Relaxed crystal structures

ScZnIn (P63mc), relaxed in r2SCAN:
{"group": "P6_3mc", "cell": {"a": 4.491, "c": 6.897}, "sites": [["Sc", "2a", 0, 0, 0], ["Zn", "2b", "1/3", "2/3", 0.1874], ["In", "2b", "1/3", "2/3", 0.776]]}

ScMgSi (Pnma), relaxed in r2SCAN:
{"group": "Pnma", "cell": {"a": 6.793, "b": 4.059, "c": 8.287}, "sites": [["Sc", "4c", 0.0347, 0.25, 0.6713], ["Mg", "4c", 0.1438, 0.25, 0.0597], ["Si", "4c", 0.2501, 0.25, 0.3704]]}

ScMgSi (I4/mmm), relaxed in r2SCAN:
{"group": "I4/mmm", "cell": {"a": 3.982, "c": 14.533}, "sites": [["Sc", "4e", 0, 0, 0.3277], ["Mg", "4c", 0, 0.5, 0], ["Si", "4e", 0, 0, 0.1386]]}

ScMgSi (P-62m), relaxed in r2SCAN:
{"group": "P-62m", "cell": {"a": 7.042, "c": 4.011}, "sites": [["Sc", "3g", 0.5961, 0, 0.5], ["Mg", "3f", 0.2539, 0, 0], ["Si", "2c", "1/3", "2/3", 0], ["Si", "1b", 0, 0, 0.5]]}

ScMgSi (P4/nmm), relaxed in r2SCAN:
{"group": "P4/nmm", "origin": 2, "cell": {"a": 3.981, "c": 7.268}, "sites": [["Sc", "2c", 0.25, 0.25, 0.6423], ["Mg", "2a", 0.75, 0.25, 0], ["Si", "2c", 0.25, 0.25, 0.2652]]}

ScAlSi (I4/mmm), relaxed in r2SCAN:
{"group": "I4/mmm", "cell": {"a": 3.899, "c": 13.587}, "sites": [["Sc", "4e", 0, 0, 0.336], ["Al", "4c", 0, 0.5, 0], ["Si", "4e", 0, 0, 0.1351]]}

ScAlSi (Cmmm), relaxed in r2SCAN:
{"group": "Cmmm", "cell": {"a": 3.936, "b": 12.918, "c": 3.979}, "sites": [["Sc", "4j", 0, 0.1561, 0.5], ["Al", "2a", 0, 0, 0], ["Al", "2c", 0.5, 0, 0.5], ["Si", "4i", 0, 0.3323, 0]]}

ScMgSi (Cmcm), relaxed in r2SCAN:
{"group": "Cmcm", "cell": {"a": 4.089, "b": 9.888, "c": 5.727}, "sites": [["Sc", "4c", 0, 0.2978, 0.25], ["Mg", "4a", 0, 0, 0], ["Si", "4c", 0, 0.6144, 0.25]]}

ScMgAl (P-62m), relaxed in r2SCAN:
{"group": "P-62m", "cell": {"a": 7.073, "c": 4.377}, "sites": [["Sc", "3g", 0.5624, 0, 0.5], ["Mg", "3f", 0.2429, 0, 0], ["Al", "2c", "1/3", "2/3", 0], ["Al", "1b", 0, 0, 0.5]]}

ScAlSi (Pnma), relaxed in r2SCAN:
{"group": "Pnma", "cell": {"a": 6.527, "b": 3.904, "c": 8.011}, "sites": [["Sc", "4c", 0.0227, 0.25, 0.673], ["Al", "4c", 0.1592, 0.25, 0.071], ["Si", "4c", 0.2715, 0.25, 0.3767]]}

ScMgSi (Cmcm), relaxed in r2SCAN:
{"group": "Cmcm", "cell": {"a": 3.942, "b": 16.831, "c": 3.625}, "sites": [["Sc", "4c", 0, 0.081, 0.25], ["Mg", "4c", 0, 0.2943, 0.25], ["Si", "4c", 0, 0.4535, 0.25]]}

ScAlSi (P4/nmm), relaxed in r2SCAN:
{"group": "P4/nmm", "origin": 2, "cell": {"a": 3.849, "c": 6.946}, "sites": [["Sc", "2c", 0.25, 0.25, 0.6561], ["Al", "2a", 0.75, 0.25, 0], ["Si", "2c", 0.25, 0.25, 0.2624]]}
